Relaxed structures: C2/c Y2MoO6(100) on I-4 Cu2ZnSnS4(100)

1 cell of Y2MoO6(100) on 1 of Cu2ZnSnS4(100), with [001] along [010]; the film is strained by +1.1% and −1.9% in the plane and +0.4% along its normal. The learned potential PET-MAD placed the film on the substrate, for up to three pairs of terminations. DFT then relaxed up to 6 Å on each side of the interface, with the rest of the substrate held and the rest of the film rigid, and the same atoms of each slab alone.

The interface (18 Cu, 12 Mo, 72 O, 36 S, 9 Sn, 24 Y and 9 Zn atoms), relaxed in r2SCAN+rVV10:
180
Lattice="5.3958 0 0 0 10.7689 0 0 0 61.44" pbc="T T F"
S 1.843 4.797 6.973
S 3.369 6.274 7.076
Sn 2.123 8.341 8.187
Zn 5.387 5.524 8.362
Cu 2.264 3.329 8.562
Cu 0.347 10.395 8.952
S 1.499 1.409 9.495
S 4.068 4.079 9.648
S 4.008 9.297 9.66
S 1.252 6.74 9.871
Cu 2.706 5.37 10.966
Zn 2.773 10.751 10.959
Sn 0.036 2.68 11.05
Cu 5.345 8.118 11.113
S 4.066 6.667 12.317
S 1.294 9.521 12.328
S 4.011 1.289 12.443
S 1.458 4.083 12.426
Cu 0 0 13.723
Cu 2.698 2.692 13.723
Zn 0 5.385 13.723
Sn 2.698 8.077 13.723
S 1.393 1.3 14.993
S 3.968 4.085 15.028
S 4.125 9.469 15.116
S 1.305 6.684 15.15
Zn 2.698 0 16.421
Sn 0 2.692 16.421
Cu 2.698 5.385 16.421
Cu 0 8.077 16.421
S 4.091 6.684 17.691
S 1.27 9.469 17.726
S 4.003 1.3 17.848
S 1.428 4.085 17.814
Cu 0 0 19.119
Cu 2.698 2.692 19.119
Zn 0 5.385 19.119
Sn 2.698 8.077 19.119
S 1.393 1.3 20.389
S 3.968 4.085 20.424
S 1.305 6.684 20.546
S 4.125 9.469 20.511
Zn 2.698 0 21.817
Sn 0 2.692 21.817
Cu 2.698 5.385 21.817
Cu 0 8.077 21.817
S 4.091 6.684 23.087
S 1.27 9.469 23.122
S 4.003 1.3 23.244
S 1.428 4.085 23.209
Cu 0 0 24.514
Cu 2.698 2.692 24.514
Zn 0 5.385 24.514
Sn 2.698 8.077 24.514
S 1.4 1.274 25.751
S 3.965 4.088 25.816
S 1.296 6.702 25.948
S 4.124 9.479 25.907
Sn 5.383 2.643 27.177
Cu 2.723 5.414 27.222
Cu 0.069 8.147 27.241
Zn 2.639 10.728 27.211
S 4.028 6.833 28.427
S 1.47 3.992 28.515
S 3.975 1.252 28.599
S 1.273 9.489 28.637
Zn 5.311 5.356 29.606
Cu 2.725 2.693 29.85
Cu 5.189 10.547 29.873
Sn 2.822 8.19 30.224
S 4.203 3.955 30.995
S 1.385 6.36 31.1
O 4.141 10.741 31.482
O 2.081 1.691 31.593
O 1.37 9.286 31.613
O 4.242 7.962 31.768
Mo 3.239 0.854 32.726
Y 0.866 3.352 32.779
Y 3.565 5.889 32.827
Mo 0.429 8.414 32.835
O 4.644 1.725 33.525
O 1.851 7.639 33.719
O 2.145 4.762 33.906
O 5.286 9.704 33.945
O 2.617 10.372 33.869
O 4.878 4.5 33.978
O 2.026 2.072 34.141
O 4.718 7.19 34.153
Y 0.764 0.678 35.211
Y 3.406 8.631 35.208
Y 3.462 3.429 35.315
Y 0.768 5.831 35.332
O 4.929 2.062 36.389
O 2.24 7.207 36.414
O 1.626 9.721 36.49
O 4.321 10.318 36.506
O 2.072 4.45 36.701
O 4.771 4.818 36.726
O 2.338 1.65 36.895
O 5.043 7.617 36.892
Mo 3.707 0.764 37.665
Mo 1.01 8.503 37.66
Y 0.615 3.388 37.891
Y 3.311 5.881 37.891
O 4.945 1.439 38.826
O 2.249 7.831 38.827
O 0.182 9.472 38.929
O 2.878 10.563 38.93
O 4.197 4.081 39.374
O 1.502 5.186 39.371
O 2.128 2.445 39.475
O 4.829 6.826 39.479
Y 1.067 0.496 40.412
Y 3.765 8.773 40.413
Mo 3.367 3.116 40.644
Mo 0.673 6.152 40.639
O 4.773 2.273 41.406
O 2.075 6.997 41.408
O 2.299 9.809 41.617
O 4.997 10.23 41.615
O 2.721 4.308 41.802
O 0.025 4.964 41.801
O 2.178 1.787 41.897
O 4.873 7.485 41.9
Y 3.596 0.411 43.038
Y 0.898 3.179 43.04
Y 3.597 6.093 43.039
Y 0.9 8.857 43.041
O 5.014 1.786 44.182
O 2.322 7.486 44.18
O 4.473 4.308 44.275
O 1.773 4.964 44.275
O 4.894 9.809 44.464
O 2.196 10.231 44.462
O 2.417 2.277 44.672
O 5.119 6.995 44.674
Mo 3.824 3.119 45.436
Mo 1.125 6.149 45.441
Y 0.729 0.497 45.666
Y 3.429 8.772 45.667
O 5.063 2.446 46.602
O 2.363 6.823 46.602
O 2.996 4.087 46.705
O 0.296 5.179 46.706
O 1.616 9.466 47.149
O 4.316 10.571 47.146
O 2.247 1.442 47.255
O 4.942 7.829 47.251
Y 1.183 3.388 48.189
Y 3.881 5.881 48.188
Mo 3.487 0.768 48.414
Mo 0.785 8.501 48.419
O 4.889 1.613 49.183
O 2.191 7.657 49.182
O 5.112 4.442 49.422
O 2.414 4.829 49.421
O 0.14 9.716 49.557
O 2.838 10.325 49.555
O 2.303 2.09 49.693
O 5.003 7.183 49.691
Y 1.056 0.617 50.837
Y 3.718 3.444 50.809
Y 1.02 5.828 50.808
Y 3.753 8.657 50.835
O 5.244 2.139 51.767
O 2.549 7.133 51.764
O 1.949 9.65 52.106
O 4.647 10.392 52.105
O 2.391 4.471 52.385
O 5.09 4.801 52.38
O 2.51 1.648 52.583
O 5.208 7.624 52.581
Y 0.866 3.163 53.218
Y 3.563 6.109 53.217
Mo 3.876 0.695 53.38
Mo 1.175 8.579 53.379
O 4.824 1.82 54.403
O 2.126 7.454 54.401
O 0.379 9.589 54.481
O 3.077 10.453 54.478

The strained slab of C2/c Y2MoO6(100) alone (12 Mo, 72 O and 24 Y atoms), relaxed in r2SCAN+rVV10:
108
Lattice="5.3958 0 0 0 10.7689 0 0 0 36" pbc="T T F"
O 1.387 9.565 6.569
O 4.085 10.448 6.567
O 2.365 1.816 6.662
O 5.064 7.427 6.663
Mo 3.312 0.69 7.684
Mo 0.615 8.554 7.685
Y 0.943 3.156 7.839
Y 3.64 6.087 7.839
O 4.688 1.638 8.473
O 1.991 7.606 8.473
O 4.818 4.465 8.679
O 2.12 4.778 8.677
O 5.23 9.641 8.94
O 2.533 10.372 8.94
O 1.956 2.116 9.291
O 4.654 7.128 9.291
Y 0.723 0.599 10.206
Y 3.477 3.434 10.243
Y 0.778 5.807 10.242
Y 3.422 8.644 10.205
O 4.882 2.065 11.352
O 2.183 7.177 11.352
O 1.641 9.706 11.48
O 4.339 10.303 11.483
O 2.07 4.43 11.623
O 4.768 4.812 11.624
O 2.306 1.625 11.913
O 5.003 7.615 11.913
Mo 3.694 0.75 12.629
Mo 0.998 8.489 12.624
Y 0.602 3.373 12.855
Y 3.298 5.867 12.854
O 4.932 1.424 13.79
O 2.236 7.816 13.791
O 0.169 9.457 13.893
O 2.865 10.549 13.894
O 4.185 4.067 14.337
O 1.489 5.172 14.335
O 2.115 2.43 14.439
O 4.816 6.811 14.443
Y 1.054 0.482 15.376
Y 3.753 8.758 15.377
Mo 3.354 3.102 15.608
Mo 0.66 6.138 15.603
O 4.761 2.258 16.37
O 2.063 6.983 16.372
O 2.286 9.795 16.581
O 4.985 10.216 16.579
O 2.708 4.294 16.766
O 0.013 4.949 16.765
O 2.166 1.773 16.861
O 4.86 7.471 16.864
Y 3.583 0.397 18.002
Y 0.885 3.164 18.004
Y 3.585 6.079 18.003
Y 0.887 8.843 18.005
O 5.002 1.771 19.146
O 2.309 7.471 19.144
O 4.46 4.293 19.239
O 1.761 4.95 19.239
O 4.882 9.795 19.428
O 2.183 10.217 19.426
O 2.405 2.262 19.636
O 5.107 6.981 19.638
Mo 3.812 3.104 20.4
Mo 1.113 6.135 20.405
Y 0.716 0.482 20.63
Y 3.416 8.758 20.631
O 5.05 2.432 21.566
O 2.35 6.809 21.565
O 2.983 4.073 21.669
O 0.283 5.164 21.67
O 1.603 9.451 22.113
O 4.303 10.557 22.11
O 2.234 1.427 22.219
O 4.929 7.815 22.215
Y 1.171 3.374 23.153
Y 3.868 5.866 23.152
Mo 3.474 0.753 23.378
Mo 0.773 8.486 23.383
O 4.877 1.598 24.147
O 2.179 7.643 24.146
O 5.1 4.428 24.385
O 2.402 4.815 24.385
O 0.128 9.701 24.521
O 2.826 10.31 24.519
O 2.291 2.075 24.657
O 4.99 7.169 24.654
Y 1.043 0.603 25.801
Y 3.706 3.429 25.773
Y 1.008 5.813 25.772
Y 3.74 8.643 25.799
O 5.231 2.124 26.731
O 2.536 7.119 26.728
O 1.937 9.636 27.07
O 4.635 10.378 27.069
O 2.379 4.456 27.349
O 5.077 4.787 27.344
O 2.497 1.634 27.547
O 5.195 7.61 27.545
Y 0.854 3.149 28.182
Y 3.551 6.094 28.181
Mo 3.863 0.681 28.344
Mo 1.162 8.565 28.343
O 4.812 1.806 29.367
O 2.113 7.44 29.365
O 0.367 9.575 29.445
O 3.065 10.439 29.442

The interface (18 Cu, 12 Mo, 72 O, 36 S, 9 Sn, 24 Y and 9 Zn atoms), relaxed in r2SCAN+rVV10:
180
Lattice="5.3958 0 0 0 10.7689 0 0 0 61.44" pbc="T T F"
S 1.429 9.623 6.792
S 3.938 6.584 6.857
Sn 2.661 8.156 8.106
Cu 0.255 10.191 8.499
Zn 5.148 5.97 8.557
Cu 2.686 2.675 9.324
S 1.24 1.166 9.65
S 4.138 4.163 9.702
S 1.423 6.748 9.8
S 4.058 9.38 9.781
Cu 2.729 5.372 11.077
Cu 0.019 8.05 11.061
Zn 2.709 10.719 11.075
Sn 0.029 2.676 11.165
S 4.102 6.687 12.377
S 1.262 9.462 12.415
S 3.975 1.28 12.54
S 1.463 4.11 12.511
Cu 0 0 13.803
Cu 2.698 2.692 13.803
Zn 0 5.385 13.803
Sn 2.698 8.077 13.803
S 1.393 1.3 15.074
S 3.968 4.085 15.108
S 1.305 6.684 15.231
S 4.125 9.469 15.196
Zn 2.698 0 16.501
Sn 0 2.692 16.501
Cu 2.698 5.385 16.501
Cu 0 8.077 16.501
S 4.091 6.684 17.772
S 1.27 9.469 17.806
S 4.003 1.3 17.929
S 1.428 4.085 17.894
Cu 0 0 19.199
Cu 2.698 2.692 19.199
Zn 0 5.385 19.199
Sn 2.698 8.077 19.199
S 1.393 1.3 20.47
S 3.968 4.085 20.504
S 1.305 6.684 20.627
S 4.125 9.469 20.592
Zn 2.698 0 21.897
Sn 0 2.692 21.897
Cu 2.698 5.385 21.897
Cu 0 8.077 21.897
S 4.091 6.684 23.167
S 1.27 9.469 23.202
S 4.003 1.3 23.324
S 1.428 4.085 23.29
Cu 0 0 24.595
Cu 2.698 2.692 24.595
Zn 0 5.385 24.595
Sn 2.698 8.077 24.595
S 1.366 1.339 25.88
S 3.953 4.056 25.894
S 1.322 6.662 26.008
S 4.118 9.495 25.985
Cu 0.018 8.085 27.234
Zn 2.746 0.106 27.288
Sn 5.357 2.697 27.344
Cu 2.579 5.246 27.3
S 4.162 6.527 28.373
S 1.267 9.559 28.475
S 1.314 4.066 28.799
S 3.998 1.336 28.874
Sn 2.784 8.056 29.582
Cu 0.131 0.031 29.996
Cu 2.725 2.748 30.063
Zn 5.234 5.391 30.143
S 1.542 6.7 31.062
S 4.226 9.229 31.057
O 4.801 2.66 31.71
O 1.056 0.59 31.764
O 2.231 3.565 31.755
O 4.2 5.428 31.831
Mo 0.067 1.64 32.915
Mo 2.871 4.69 32.936
Y 5.087 7.283 33.013
Y 2.409 9.899 33.035
O 4.015 0.778 33.64
O 1.428 5.504 33.724
O 0.775 2.817 34.117
O 3.49 3.505 34.15
O 1.17 8.406 34.054
O 3.848 8.725 34.138
O 3.997 5.989 34.337
O 1.285 0.358 34.377
Y 2.57 1.784 35.394
Y 5.311 4.553 35.369
Y 2.57 7.35 35.507
Y 5.27 9.759 35.517
O 3.803 0.36 36.56
O 1.094 5.988 36.565
O 4.401 2.878 36.691
O 1.696 3.47 36.69
O 3.957 8.37 36.896
O 1.266 8.735 36.878
O 0.996 0.765 37.092
O 3.682 5.58 37.079
Mo 5.021 1.657 37.841
Mo 2.324 4.687 37.846
Y 0.021 7.311 38.072
Y 2.721 9.804 38.071
O 3.782 0.985 39.007
O 1.086 5.361 39.007
O 0.454 2.625 39.11
O 3.154 3.717 39.111
O 1.834 8.004 39.554
O 4.53 9.109 39.551
O 3.903 6.367 39.656
O 1.202 10.749 39.66
Y 2.266 1.927 40.594
Y 4.964 4.419 40.593
Mo 2.664 7.039 40.824
Mo 5.358 10.075 40.819
O 3.956 0.151 41.588
O 1.258 6.196 41.587
O 3.732 2.963 41.797
O 1.034 3.384 41.796
O 3.31 8.231 41.983
O 0.61 8.887 41.982
O 1.159 0.639 42.08
O 3.853 5.71 42.077
Y 5.131 2.011 43.222
Y 2.435 4.334 43.218
Y 5.134 7.102 43.22
Y 2.434 10.016 43.219
O 3.71 0.64 44.36
O 1.017 5.708 44.362
O 1.559 8.231 44.456
O 4.258 8.887 44.455
O 1.137 2.963 44.644
O 3.836 3.385 44.643
O 0.912 0.149 44.854
O 3.614 6.199 44.852
Mo 2.207 7.042 45.616
Mo 4.906 10.072 45.621
Y 2.603 1.926 45.847
Y 5.303 4.42 45.846
O 0.968 6.369 46.783
O 3.668 10.746 46.782
O 3.036 8.01 46.885
O 0.34 9.102 46.886
O 4.416 2.619 47.329
O 1.716 3.725 47.327
O 1.089 0.983 47.431
O 3.784 5.364 47.435
Y 4.848 7.311 48.369
Y 2.151 9.803 48.368
Mo 5.246 1.655 48.599
Mo 2.545 4.691 48.594
O 3.84 0.811 49.362
O 1.142 5.535 49.364
O 0.919 8.365 49.602
O 3.617 8.752 49.602
O 0.495 2.87 49.738
O 3.193 3.479 49.735
O 1.029 0.337 49.871
O 3.728 6.012 49.873
Y 2.279 1.811 51.015
Y 4.975 4.54 51.017
Y 2.313 7.366 50.99
Y 5.011 9.75 50.988
O 3.483 0.287 51.945
O 0.788 6.061 51.947
O 4.082 2.804 52.286
O 1.384 3.546 52.285
O 3.64 8.393 52.565
O 0.942 8.724 52.56
O 0.824 0.778 52.762
O 3.521 5.571 52.763
Y 5.165 7.086 53.398
Y 2.468 10.031 53.398
Mo 4.857 1.733 53.559
Mo 2.156 4.618 53.56
O 3.905 0.608 54.582
O 1.207 5.743 54.583
O 0.256 2.743 54.661
O 2.954 3.607 54.658
